Relaxed structures from a DFT study of Ru substituting for Si at the (011) twin boundary in C54 TiSi2

They can include metastable forms and reference structures, such as a clean host or a free molecule. Learned potentials proposed many of the starting structures, and made any amorphous part.

A periodic cell (1 Ru, 63 Si and 32 Ti atoms), relaxed in r2SCAN:
96
Lattice="9.5577 0 0 4.7789 8.228 8.5215 4.7789 -8.228 8.5215" pbc="T T T"
Ti 5.983 -2.045 2.128
Si 3.589 -0.705 2.128
Si 8.373 -0.718 2.133
Si 1.195 0.724 2.128
Si 5.977 0.734 2.131
Ti 3.579 2.068 2.14
Si 4.794 -2.774 4.25
Si 2.389 -1.329 4.247
Si 9.628 -2.763 4.293
Si 7.179 -1.333 4.264
Ti 4.786 0.008 4.26
Ti 9.563 0.004 4.27
Si 7.173 1.335 4.265
Si 11.945 1.332 4.264
Si 4.776 2.776 4.271
Si 9.554 2.781 4.262
Ti 11.941 4.108 4.273
Ti 5.971 -6.162 6.389
Si 8.376 -4.805 6.394
Si 13.125 -4.803 6.388
Ru 10.75 -3.68 6.391
Si 5.971 -3.398 6.391
Ti 3.577 -2.073 6.38
Ti 8.367 -2.075 6.398
Si 10.75 -0.89 6.39
Si 5.973 -0.726 6.39
Si 8.37 0.708 6.396
Si 13.131 0.709 6.386
Ti 5.972 2.047 6.389
Ti 10.751 2.053 6.389
Si 8.361 3.391 6.387
Si 13.141 3.392 6.394
Si 5.972 4.835 6.391
Si 10.751 4.839 6.391
Ti 8.363 6.171 6.389
Ti 13.137 6.17 6.389
Ti 7.166 -8.224 8.519
Ti 11.947 -8.217 8.523
Si 4.786 -6.897 8.525
Si 9.541 -6.901 8.542
Si 7.162 -5.449 8.524
Si 11.929 -5.415 8.521
Ti 14.331 -4.113 8.527
Si 7.151 -2.774 8.53
Si 11.877 -2.765 8.486
Si 9.553 -1.331 8.533
Si 14.321 -1.333 8.516
Ti 7.157 0.008 8.523
Ti 11.938 0.004 8.511
Si 9.557 1.334 8.515
Si 14.329 1.336 8.515
Si 7.166 2.777 8.51
Si 11.947 2.78 8.519
Ti 9.561 4.109 8.51
Ti 14.332 4.124 8.516
Si 7.167 5.449 8.507
Si 11.949 5.448 8.522
Si 9.556 6.894 8.518
Si 14.332 6.901 8.516
Ti 9.521 -4.088 8.594
Si 13.123 -3.376 10.649
Si 13.129 -0.717 10.647
Ti 8.363 2.067 10.639
Ti 13.14 2.062 10.65
Si 5.968 3.4 10.626
Si 10.759 3.401 10.642
Si 8.386 4.857 10.609
Ti 5.982 6.171 10.633
Ti 13.14 -6.167 10.651
Si 10.755 -4.829 10.677
Si 15.522 -4.828 10.66
Si 8.336 -3.371 10.694
Ti 10.739 -2.057 10.666
Ti 15.517 -2.045 10.65
Si 8.356 -0.704 10.652
Si 10.747 0.724 10.652
Si 15.523 0.735 10.65
Si 13.155 4.853 10.654
Ti 7.201 4.141 12.711
Ti 11.949 -4.105 12.787
Si 9.555 -2.78 12.794
Si 14.331 -2.78 12.778
Si 11.947 -1.329 12.786
Si 16.723 -1.336 12.784
Ti 9.557 0.003 12.784
Ti 14.333 0.011 12.781
Si 7.183 1.327 12.76
Si 11.936 1.332 12.775
Si 9.559 2.778 12.777
Si 14.35 2.813 12.782
Ti 11.949 4.114 12.778
Si 10.75 -0.721 14.911
Si 15.531 -0.749 14.911
Si 8.375 0.743 14.911
Si 13.125 0.743 14.913
Ti 15.53 2.011 14.912

A periodic cell (1 Ru, 127 Si and 64 Ti atoms), relaxed in r2SCAN with the first 40 atoms held:
192
Lattice="9.5577 5.9227 0 -9.5577 5.9227 0 0 0 23.9105" pbc="T T T"
Ti -0.637 1.711 0
Ti -4.143 4.672 0
Ti 0.637 4.673 0
Ti 5.416 4.672 0
Ti -5.416 7.634 0
Ti -0.637 7.634 0
Ti 4.142 7.634 0
Ti 0.637 10.595 0
Si -3 2.649 1.154
Si 1.779 2.649 1.154
Si -6.558 5.611 1.154
Si -1.779 5.611 1.154
Si 3 5.611 1.154
Si 7.779 5.611 1.154
Si -3 8.572 1.154
Si 1.779 8.572 1.154
Si 0.604 0.649 1.992
Si -5.383 3.61 1.992
Si -0.604 3.61 1.992
Si 4.175 3.611 1.992
Si -4.175 6.572 1.992
Si 0.604 6.572 1.992
Si 5.383 6.572 1.992
Si -0.604 9.533 1.992
Si 0.604 0.649 21.918
Si -5.383 3.61 21.918
Si -0.604 3.61 21.918
Si 4.175 3.611 21.918
Si -4.175 6.572 21.918
Si 0.604 6.572 21.918
Si 5.383 6.572 21.918
Si -0.604 9.533 21.918
Si -3 2.649 22.756
Si 1.779 2.649 22.756
Si -6.558 5.611 22.756
Si -1.779 5.611 22.756
Si 3 5.611 22.756
Si 7.779 5.611 22.756
Si -3 8.572 22.756
Si 1.779 8.572 22.756
Ti -1.779 1.575 3.025
Ti -3.003 4.535 3.021
Ti 1.777 4.537 3.031
Ti 6.557 4.536 3.027
Ti -6.559 7.497 3.03
Ti -1.78 7.498 3.028
Ti 2.997 7.498 3.028
Ti 1.774 10.456 3.025
Si 0.588 2.506 3.977
Si -5.373 5.466 3.972
Si -0.595 5.469 3.976
Si 4.187 5.467 3.972
Si -4.195 8.432 3.981
Si 0.58 8.431 3.985
Si 5.365 8.434 3.975
Si -0.589 11.389 3.98
Si -1.79 3.518 5.011
Si 2.987 3.519 5.032
Si -7.778 6.477 5.026
Si -2.999 6.481 5.019
Si 1.781 6.483 5.025
Si 6.559 6.487 5.012
Si -1.795 9.446 5.026
Si 2.983 9.446 5.021
Ti -0.596 1.481 5.971
Ti -4.193 4.443 5.971
Ti 0.592 4.439 5.971
Ti 5.367 4.451 5.981
Ti -5.384 7.394 5.974
Ti -0.606 7.407 5.992
Ti 4.173 7.407 5.966
Ti 0.58 10.362 6.001
Si -2.995 2.411 6.915
Si 1.779 2.389 6.934
Si -1.795 5.334 6.905
Si -6.576 5.358 6.933
Si 2.981 5.364 6.931
Si 7.766 5.383 6.921
Si -3.016 8.316 6.904
Si 1.791 8.317 6.923
Si 0.566 0.453 7.99
Si -5.372 3.411 7.974
Si -0.585 3.416 7.967
Si 4.182 3.406 7.983
Si -4.217 6.381 7.991
Si 0.6 6.382 7.992
Si 5.35 6.418 7.955
Si -0.64 9.354 8.032
Ti -1.791 1.405 8.913
Ti -3.008 4.345 8.925
Ti 1.782 4.335 8.931
Ti 6.516 4.405 8.884
Ti -1.792 7.236 8.881
Ti -6.561 7.3 8.94
Ti 2.985 7.31 8.938
Ti 1.773 10.261 8.92
Si 0.596 2.304 9.966
Si -0.593 5.234 9.972
Si -5.393 5.253 9.97
Si 4.178 5.27 9.956
Si -4.121 8.229 9.986
Si 0.587 8.207 9.979
Si 5.38 8.226 9.968
Si -0.645 11.207 9.981
Ru -1.726 9.086 10.648
Si -1.793 3.263 10.81
Si 3.016 3.266 10.803
Si -7.795 6.216 10.801
Si -2.978 6.216 10.823
Si 1.773 6.212 10.813
Si 6.595 6.219 10.802
Si 2.979 9.19 10.811
Ti 5.459 4.181 11.941
Ti -0.63 1.251 11.972
Ti -4.152 4.192 11.962
Ti 0.639 4.19 11.976
Ti -5.42 7.148 11.955
Ti -0.636 7.079 12.017
Ti 4.141 7.166 11.959
Ti 0.607 10.134 11.963
Si -1.744 9.21 13.024
Si -1.784 3.261 13.118
Si 3.007 3.256 13.113
Si -7.777 6.227 13.113
Si -3.011 6.206 13.131
Si 1.788 6.215 13.125
Si 6.567 6.233 13.11
Si 2.995 9.181 13.116
Si -4.165 8.22 13.948
Si 0.609 2.297 13.965
Si -0.595 5.234 13.989
Si -5.385 5.255 13.958
Si 4.184 5.258 13.951
Si 0.592 8.227 13.965
Si 5.382 8.217 13.957
Si -0.599 11.192 13.967
Ti -1.776 1.381 14.992
Ti -2.999 4.33 14.995
Ti 1.789 4.333 14.988
Ti 6.572 4.331 14.965
Ti -6.553 7.298 14.986
Ti -1.77 7.301 14.975
Ti 3.005 7.302 14.986
Ti 1.784 10.258 14.994
Si 0.595 0.444 15.942
Si -5.366 3.405 15.943
Si -0.583 3.402 15.948
Si 4.201 3.406 15.932
Si -4.182 6.368 15.934
Si 0.597 6.364 15.943
Si 5.374 6.362 15.935
Si -0.588 9.33 15.935
Si -2.988 2.392 16.985
Si 1.794 2.395 16.982
Si -6.56 5.354 16.985
Si -1.783 5.356 16.983
Si 2.995 5.351 16.984
Si 7.77 5.354 16.979
Si -2.982 8.317 16.974
Si 1.792 8.317 16.985
Ti -0.591 1.469 17.94
Ti -4.178 4.437 17.936
Ti 0.601 4.436 17.94
Ti 5.38 4.435 17.931
Ti -5.368 7.396 17.933
Ti -0.592 7.395 17.937
Ti 4.186 7.393 17.938
Ti 0.6 10.361 17.934
Si -1.782 3.513 18.892
Si 2.996 3.514 18.89
Si -7.766 6.478 18.889
Si -2.987 6.481 18.886
Si 1.792 6.479 18.888
Si 6.57 6.475 18.888
Si -1.785 9.439 18.888
Si 2.995 9.437 18.891
Si 0.593 2.503 19.934
Si -5.365 5.466 19.932
Si -0.588 5.467 19.932
Si 4.193 5.464 19.932
Si -4.187 8.427 19.931
Si 0.592 8.427 19.933
Si 5.37 8.425 19.933
Si -0.588 11.387 19.932
Ti -1.777 1.573 20.883
Ti -2.999 4.532 20.884
Ti 1.781 4.532 20.885
Ti 6.559 4.532 20.884
Ti -6.555 7.496 20.883
Ti -1.776 7.496 20.884
Ti 3.003 7.495 20.883
Ti 1.78 10.455 20.885

A periodic cell (1 Ru, 127 Si and 64 Ti atoms), relaxed in r2SCAN with the first 40 atoms held:
192
Lattice="9.5577 5.9227 0 -9.5577 5.9227 0 0 0 23.9105" pbc="T T T"
Ti -0.637 1.711 0
Ti -4.143 4.672 0
Ti 0.637 4.673 0
Ti 5.416 4.672 0
Ti -5.416 7.634 0
Ti -0.637 7.634 0
Ti 4.142 7.634 0
Ti 0.637 10.595 0
Si -3 2.649 1.154
Si 1.779 2.649 1.154
Si -6.558 5.611 1.154
Si -1.779 5.611 1.154
Si 3 5.611 1.154
Si 7.779 5.611 1.154
Si -3 8.572 1.154
Si 1.779 8.572 1.154
Si 0.604 0.649 1.992
Si -5.383 3.61 1.992
Si -0.604 3.61 1.992
Si 4.175 3.611 1.992
Si -4.175 6.572 1.992
Si 0.604 6.572 1.992
Si 5.383 6.572 1.992
Si -0.604 9.533 1.992
Si 0.604 0.649 21.918
Si -5.383 3.61 21.918
Si -0.604 3.61 21.918
Si 4.175 3.611 21.918
Si -4.175 6.572 21.918
Si 0.604 6.572 21.918
Si 5.383 6.572 21.918
Si -0.604 9.533 21.918
Si -3 2.649 22.756
Si 1.779 2.649 22.756
Si -6.558 5.611 22.756
Si -1.779 5.611 22.756
Si 3 5.611 22.756
Si 7.779 5.611 22.756
Si -3 8.572 22.756
Si 1.779 8.572 22.756
Ti -1.777 1.578 3.024
Ti -3.001 4.537 3.026
Ti 1.78 4.535 3.029
Ti 6.558 4.537 3.026
Ti -6.557 7.497 3.03
Ti -1.779 7.496 3.027
Ti 2.999 7.501 3.026
Ti 1.777 10.457 3.025
Si 0.59 2.509 3.978
Si -5.369 5.464 3.976
Si -0.589 5.47 3.979
Si 4.186 5.473 3.97
Si -4.19 8.43 3.98
Si 0.589 8.429 3.978
Si 5.367 8.434 3.975
Si -0.589 11.393 3.975
Si -1.791 3.523 5.02
Si 2.997 3.523 5.026
Si -7.771 6.48 5.025
Si -2.993 6.478 5.019
Si 1.786 6.484 5.022
Si 6.568 6.493 5.012
Si -1.79 9.437 5.016
Si 2.988 9.445 5.021
Ti -0.594 1.486 5.975
Ti -4.188 4.449 5.984
Ti 0.594 4.443 5.98
Ti 5.378 4.456 5.961
Ti -5.375 7.393 5.981
Ti -0.598 7.403 5.976
Ti 4.176 7.404 5.966
Ti 0.596 10.359 5.974
Si -2.994 2.407 6.923
Si 1.786 2.402 6.933
Si -6.57 5.36 6.94
Si -1.801 5.371 6.939
Si 2.991 5.356 6.928
Si 7.783 5.371 6.892
Si -3.009 8.337 6.935
Si 1.786 8.319 6.932
Si 0.584 0.448 7.975
Si -5.377 3.404 7.97
Si -0.601 3.413 7.974
Si 4.22 3.412 7.976
Si 0.582 6.37 7.977
Si 5.358 6.391 7.952
Si -0.588 9.343 7.979
Si -4.191 6.451 8.065
Ti -1.785 1.378 8.921
Ti -3.012 4.341 8.925
Ti 1.766 4.346 8.934
Ti 6.578 4.383 8.879
Ti -6.567 7.301 8.931
Ti -1.794 7.306 8.938
Ti 2.995 7.297 8.926
Ti 1.765 10.257 8.933
Si 4.186 5.247 9.939
Si 0.599 2.297 9.967
Si -5.387 5.252 9.98
Si -0.627 5.266 9.972
Si 0.585 8.235 9.977
Si 5.37 8.216 9.962
Ru -4.201 8.316 10.027
Si -0.622 11.168 9.973
Si 3.05 3.241 10.779
Si -1.795 3.26 10.804
Si -7.792 6.221 10.815
Si 1.765 6.231 10.8
Si 6.552 6.223 10.806
Si -3.114 6.253 10.794
Si -1.866 9.147 10.809
Si 2.99 9.175 10.807
Ti 5.415 4.147 11.944
Ti 0.632 4.197 11.949
Ti -0.64 1.24 11.96
Ti -4.158 4.165 11.973
Ti -5.429 7.09 12.003
Ti -0.632 7.149 11.969
Ti 4.138 7.154 11.96
Ti 0.626 10.114 11.964
Si -1.792 3.259 13.111
Si 3.007 3.257 13.114
Si -7.815 6.219 13.129
Si -2.999 6.189 13.12
Si 1.776 6.221 13.107
Si 6.552 6.224 13.113
Si -1.749 9.193 13.127
Si 2.987 9.172 13.114
Si 0.593 2.303 13.956
Si -5.381 5.228 13.986
Si -0.607 5.249 13.955
Si 4.173 5.259 13.963
Si -4.176 8.195 13.993
Si 0.597 8.215 13.962
Si 5.373 8.21 13.96
Si -0.611 11.187 13.955
Ti -1.785 1.373 14.992
Ti -3.004 4.323 14.997
Ti 1.778 4.332 14.983
Ti 6.553 4.33 14.992
Ti -6.565 7.288 14.99
Ti -1.783 7.294 14.983
Ti 2.994 7.292 14.99
Ti 1.774 10.253 14.992
Si 0.588 0.441 15.944
Si -5.374 3.394 15.949
Si -0.594 3.401 15.943
Si 4.18 3.4 15.941
Si -4.189 6.357 15.947
Si 0.586 6.364 15.939
Si 5.366 6.363 15.945
Si -0.595 9.324 15.943
Si -2.994 2.389 16.987
Si 1.784 2.389 16.983
Si -6.569 5.348 16.987
Si -1.789 5.35 16.986
Si 2.986 5.349 16.985
Si 7.767 5.349 16.985
Si -2.991 8.313 16.984
Si 1.784 8.312 16.986
Ti -0.599 1.467 17.939
Ti -4.185 4.432 17.939
Ti 0.594 4.434 17.935
Ti 5.372 4.433 17.933
Ti -5.377 7.391 17.939
Ti -0.598 7.391 17.939
Ti 4.179 7.388 17.943
Ti 0.594 10.357 17.936
Si -1.788 3.512 18.892
Si 2.99 3.513 18.891
Si -7.771 6.476 18.891
Si -2.992 6.475 18.891
Si 1.785 6.474 18.892
Si 6.564 6.473 18.892
Si -1.788 9.435 18.893
Si 2.99 9.434 18.894
Si 0.589 2.502 19.934
Si -5.37 5.463 19.935
Si -0.59 5.463 19.934
Si 4.189 5.461 19.935
Si -4.19 8.425 19.933
Si 0.588 8.425 19.934
Si 5.369 8.424 19.934
Si -0.591 11.386 19.934
Ti -1.778 1.572 20.884
Ti -3.001 4.531 20.886
Ti 1.778 4.531 20.885
Ti 6.557 4.531 20.886
Ti -6.557 7.495 20.884
Ti -1.778 7.494 20.884
Ti 3.001 7.494 20.884
Ti 1.777 10.454 20.886

A slab (1 Ru, 127 Si and 64 Ti atoms), relaxed in r2SCAN with the first 40 atoms held:
192
Lattice="9.5577 5.9227 0 -9.5577 5.9227 0 0 0 36.36" pbc="T T F"
Si 0.636 0.672 14.702
Si -5.349 3.63 14.705
Si -0.57 3.63 14.705
Si 4.209 3.63 14.705
Si -4.143 6.595 14.702
Si 0.636 6.595 14.702
Si 5.415 6.595 14.702
Si -0.57 9.553 14.705
Si -2.964 2.669 15.547
Si 1.815 2.669 15.547
Si -6.527 5.633 15.548
Si -1.748 5.633 15.548
Si 3.031 5.633 15.548
Si 7.81 5.633 15.548
Si -2.964 8.592 15.547
Si 1.815 8.592 15.547
Ti -0.604 1.732 16.701
Ti -4.108 4.691 16.7
Ti 0.671 4.692 16.7
Ti 5.45 4.691 16.7
Ti -5.383 7.656 16.701
Ti -0.604 7.655 16.701
Ti 4.175 7.655 16.701
Ti 0.671 10.614 16.7
Si -2.963 2.673 17.856
Si 1.816 2.673 17.856
Si -6.526 5.635 17.856
Si -1.747 5.635 17.856
Si 3.032 5.635 17.856
Si 7.811 5.635 17.856
Si -2.963 8.596 17.856
Si 1.816 8.596 17.856
Si 0.637 0.671 18.694
Si -5.348 3.632 18.695
Si -0.569 3.632 18.695
Si 4.21 3.632 18.695
Si -4.142 6.594 18.694
Si 0.637 6.594 18.694
Si 5.416 6.594 18.694
Si -0.569 9.555 18.695
Si -0.214 3.078 6.498
Si 4.565 3.077 6.498
Si -0.214 9.001 6.498
Si 4.565 9 6.498
Si -5.43 5.34 6.906
Si -0.651 5.34 6.906
Si 4.128 5.34 6.906
Si -0.651 11.263 6.906
Ti -2.95 4.286 7.746
Ti 1.828 4.286 7.746
Ti 6.607 4.286 7.746
Ti 1.828 10.209 7.746
Ti -1.768 1.414 7.801
Ti -6.547 7.336 7.801
Ti -1.767 7.336 7.801
Ti 3.011 7.336 7.801
Si -8.889 6.335 8.734
Si -4.111 6.335 8.734
Si 0.668 6.335 8.734
Si 5.447 6.335 8.734
Si -5.333 3.397 8.818
Si -0.554 3.397 8.818
Si 4.225 3.397 8.818
Si -0.554 9.32 8.818
Si -2.967 2.441 9.727
Si 1.812 2.441 9.727
Si -6.502 5.354 9.726
Si -1.723 5.354 9.725
Si 3.056 5.354 9.726
Si 7.835 5.354 9.725
Si -2.967 8.363 9.727
Si 1.812 8.363 9.727
Ti -0.564 1.477 10.703
Ti -4.131 4.471 10.728
Ti 0.648 4.471 10.728
Ti 5.427 4.471 10.728
Ti -5.343 7.4 10.703
Ti -0.564 7.4 10.703
Ti 4.215 7.4 10.703
Ti 0.648 10.394 10.728
Si -1.753 3.527 11.686
Si 3.026 3.527 11.686
Si -7.726 6.507 11.668
Si -2.947 6.507 11.668
Si 1.831 6.507 11.668
Si 6.61 6.507 11.668
Si -1.753 9.45 11.686
Si 3.027 9.45 11.686
Si 0.621 2.517 12.719
Si -5.333 5.48 12.723
Si -0.554 5.48 12.723
Si 4.224 5.48 12.723
Si -4.157 8.44 12.719
Si 0.622 8.44 12.719
Si 5.4 8.44 12.719
Si -0.554 11.403 12.723
Ti -1.749 1.593 13.671
Ti -2.965 4.554 13.672
Ti 1.814 4.553 13.672
Ti 6.593 4.554 13.672
Ti -6.528 7.516 13.67
Ti -1.749 7.516 13.671
Ti 3.03 7.516 13.671
Ti 1.814 10.476 13.672
Ti -1.744 1.595 19.727
Ti -2.966 4.556 19.728
Ti 1.813 4.558 19.729
Ti 6.592 4.555 19.729
Ti -6.524 7.517 19.728
Ti -1.745 7.519 19.731
Ti 3.035 7.517 19.728
Ti 1.813 10.479 19.726
Si 0.623 2.526 20.68
Si -5.336 5.488 20.685
Si -0.556 5.489 20.679
Si 4.224 5.489 20.68
Si -4.156 8.449 20.684
Si 5.402 8.449 20.684
Si 0.623 8.453 20.684
Si -0.553 11.41 20.682
Si -1.755 3.539 21.724
Si 3.024 3.541 21.722
Si -7.737 6.504 21.727
Si -2.957 6.499 21.726
Si 1.819 6.496 21.719
Si 6.605 6.5 21.725
Si -1.754 9.466 21.729
Si 3.019 9.462 21.727
Ti -0.562 1.499 22.682
Ti -4.151 4.454 22.68
Ti 0.629 4.453 22.672
Ti 5.408 4.465 22.68
Ti -5.342 7.422 22.681
Ti -0.563 7.417 22.673
Ti 4.215 7.417 22.682
Ti 0.626 10.385 22.691
Si -2.955 2.407 23.631
Si 1.827 2.423 23.634
Si -6.536 5.382 23.637
Si -1.75 5.376 23.633
Si 3.019 5.379 23.639
Si 7.799 5.384 23.65
Si 1.817 8.339 23.637
Si -2.953 8.354 23.643
Si 0.623 0.466 24.68
Si -5.336 3.411 24.673
Si -0.555 3.423 24.679
Si 4.225 3.44 24.675
Si -4.139 6.378 24.652
Si 0.631 6.365 24.656
Si 5.407 6.37 24.683
Si -0.561 9.354 24.689
Ti -1.752 1.403 25.646
Ti -2.954 4.34 25.624
Ti -1.749 7.329 25.639
Ti 3.037 7.298 25.623
Ti -6.533 7.357 25.641
Ti 1.806 10.272 25.637
Ti 6.611 4.346 25.686
Ti 1.832 4.355 25.658
Si -5.344 5.306 26.56
Si -0.567 5.295 26.61
Si -4.15 8.249 26.61
Si 0.665 8.184 26.566
Si 5.454 8.224 26.633
Si 0.651 2.342 26.661
Si 4.204 5.321 26.733
Si -0.553 11.23 26.677
Si -7.765 6.277 27.539
Si 3.091 9.216 27.461
Si -1.705 3.316 27.61
Si 6.614 6.242 27.565
Si -2.994 6.257 27.558
Si 1.89 6.259 27.633
Si 3.008 3.38 27.727
Si -1.716 9.217 27.682
Ti 0.788 10.074 28.528
Ti -0.572 1.27 28.613
Ti 5.465 4.18 28.582
Ti -4.215 4.275 28.588
Ti 0.568 4.304 28.606
Ti -5.453 7.161 28.566
Ti -0.573 7.173 28.55
Ti 4.266 7.287 28.69
Si -3.009 7.922 29.444
Si -2.932 2.357 29.453
Si 1.749 2.254 29.571
Si 1.707 7.695 29.585
Si -2.191 5.57 29.697
Ru -7.235 5.887 29.76
Si 6.806 6.019 29.899
Si 3.111 9.544 29.856

A slab (128 Si and 64 Ti atoms), relaxed in r2SCAN with the first 40 atoms held:
192
Lattice="9.5577 5.9227 0 -9.5577 5.9227 0 0 0 36.36" pbc="T T F"
Si 0.636 0.672 14.702
Si -5.349 3.63 14.705
Si -0.57 3.63 14.705
Si 4.209 3.63 14.705
Si -4.143 6.595 14.702
Si 0.636 6.595 14.702
Si 5.415 6.595 14.702
Si -0.57 9.553 14.705
Si -2.964 2.669 15.547
Si 1.815 2.669 15.547
Si -6.527 5.633 15.548
Si -1.748 5.633 15.548
Si 3.031 5.633 15.548
Si 7.81 5.633 15.548
Si -2.964 8.592 15.547
Si 1.815 8.592 15.547
Ti -0.604 1.732 16.701
Ti -4.108 4.691 16.7
Ti 0.671 4.692 16.7
Ti 5.45 4.691 16.7
Ti -5.383 7.656 16.701
Ti -0.604 7.655 16.701
Ti 4.175 7.655 16.701
Ti 0.671 10.614 16.7
Si -2.963 2.673 17.856
Si 1.816 2.673 17.856
Si -6.526 5.635 17.856
Si -1.747 5.635 17.856
Si 3.032 5.635 17.856
Si 7.811 5.635 17.856
Si -2.963 8.596 17.856
Si 1.816 8.596 17.856
Si 0.637 0.671 18.694
Si -5.348 3.632 18.695
Si -0.569 3.632 18.695
Si 4.21 3.632 18.695
Si -4.142 6.594 18.694
Si 0.637 6.594 18.694
Si 5.416 6.594 18.694
Si -0.569 9.555 18.695
Si -0.214 3.078 6.498
Si 4.564 3.078 6.498
Si -0.215 9.001 6.498
Si 4.565 9 6.498
Si -5.43 5.34 6.906
Si -0.651 5.34 6.906
Si 4.128 5.34 6.906
Si -0.651 11.264 6.906
Ti -2.95 4.286 7.746
Ti 1.828 4.286 7.746
Ti 6.607 4.286 7.746
Ti 1.828 10.209 7.747
Ti -1.768 1.414 7.801
Ti -6.547 7.336 7.801
Ti -1.768 7.336 7.801
Ti 3.011 7.336 7.801
Si -8.89 6.335 8.734
Si -4.111 6.335 8.734
Si 0.668 6.335 8.734
Si 5.447 6.335 8.734
Si -5.333 3.397 8.818
Si -0.554 3.397 8.818
Si 4.225 3.397 8.818
Si -0.554 9.319 8.818
Si -2.967 2.441 9.727
Si 1.812 2.441 9.727
Si -6.502 5.354 9.725
Si -1.723 5.354 9.726
Si 3.056 5.354 9.725
Si 7.834 5.354 9.725
Si -2.967 8.363 9.727
Si 1.812 8.364 9.727
Ti -0.564 1.477 10.704
Ti -4.131 4.471 10.728
Ti 0.647 4.471 10.728
Ti 5.426 4.471 10.728
Ti -5.343 7.4 10.703
Ti -0.564 7.4 10.704
Ti 4.215 7.4 10.703
Ti 0.647 10.394 10.728
Si -1.753 3.527 11.686
Si 3.026 3.527 11.686
Si -7.726 6.507 11.668
Si -2.947 6.507 11.668
Si 1.831 6.507 11.668
Si 6.61 6.507 11.668
Si -1.753 9.45 11.686
Si 3.026 9.45 11.686
Si 0.622 2.517 12.719
Si -5.333 5.48 12.723
Si -0.554 5.481 12.723
Si 4.224 5.48 12.723
Si -4.157 8.44 12.719
Si 0.621 8.44 12.719
Si 5.4 8.44 12.719
Si -0.554 11.403 12.723
Ti -1.749 1.593 13.671
Ti -2.965 4.554 13.672
Ti 1.814 4.553 13.672
Ti 6.593 4.554 13.672
Ti -6.528 7.516 13.67
Ti -1.749 7.516 13.671
Ti 3.03 7.516 13.67
Ti 1.814 10.476 13.672
Ti -1.745 1.596 19.73
Ti -2.966 4.555 19.728
Ti 1.813 4.557 19.729
Ti 6.592 4.555 19.726
Ti -6.524 7.516 19.729
Ti -1.744 7.519 19.73
Ti 3.035 7.518 19.727
Ti 1.814 10.48 19.729
Si 0.623 2.526 20.68
Si -5.334 5.487 20.683
Si -0.556 5.488 20.681
Si 4.225 5.489 20.682
Si 5.402 8.447 20.684
Si -4.154 8.452 20.682
Si 0.625 8.452 20.682
Si -0.554 11.412 20.682
Si -1.755 3.539 21.727
Si 3.023 3.54 21.723
Si -7.736 6.505 21.728
Si -2.957 6.498 21.722
Si 1.823 6.499 21.721
Si 6.604 6.498 21.726
Si -1.755 9.468 21.724
Si 3.024 9.459 21.725
Ti -0.562 1.497 22.683
Ti -4.149 4.454 22.68
Ti 0.628 4.458 22.675
Ti 5.406 4.463 22.683
Ti -5.342 7.419 22.673
Ti -0.564 7.421 22.672
Ti 4.22 7.415 22.687
Ti 0.63 10.388 22.686
Si -2.957 2.406 23.635
Si 1.825 2.423 23.638
Si -6.532 5.382 23.638
Si -1.757 5.387 23.638
Si 3.02 5.377 23.635
Si 7.797 5.379 23.644
Si -2.96 8.348 23.633
Si 1.827 8.348 23.638
Si 0.619 0.467 24.689
Si -5.334 3.413 24.677
Si -0.562 3.43 24.676
Si 4.214 3.428 24.675
Si -4.147 6.379 24.657
Si 0.632 6.387 24.655
Si 5.411 6.364 24.694
Si -0.543 9.357 24.678
Ti -1.752 1.409 25.645
Ti -2.955 4.348 25.644
Ti -6.533 7.336 25.646
Ti 3.045 7.289 25.625
Ti -1.752 7.352 25.621
Ti 1.832 10.28 25.646
Ti 6.606 4.319 25.672
Ti 1.821 4.375 25.652
Si 0.621 2.363 26.65
Si -5.343 5.297 26.602
Si -0.562 5.344 26.595
Si -4.181 8.222 26.613
Si 0.69 8.228 26.58
Si 5.451 8.225 26.644
Si 4.187 5.279 26.739
Si -0.602 11.21 26.65
Si 6.601 6.219 27.546
Si -7.804 6.271 27.473
Si -2.961 6.276 27.548
Si 2.994 3.307 27.64
Si 1.868 6.293 27.642
Si 3.087 9.203 27.579
Si -1.701 3.336 27.654
Si -1.74 9.201 27.666
Ti 0.687 10.128 28.539
Ti -0.57 1.277 28.621
Ti 5.461 4.124 28.585
Ti -4.124 4.301 28.593
Ti 0.562 4.364 28.591
Ti -5.449 7.169 28.626
Ti -0.498 7.239 28.558
Ti 4.283 7.196 28.672
Si -2.981 2.292 29.459
Si -2.964 7.754 29.485
Si 2.035 8.203 29.535
Si -1.964 5.43 29.6
Si -6.418 4.54 29.722
Si 2.029 2.706 29.767
Si -7.899 6.336 29.84
Si 6.801 5.968 29.873
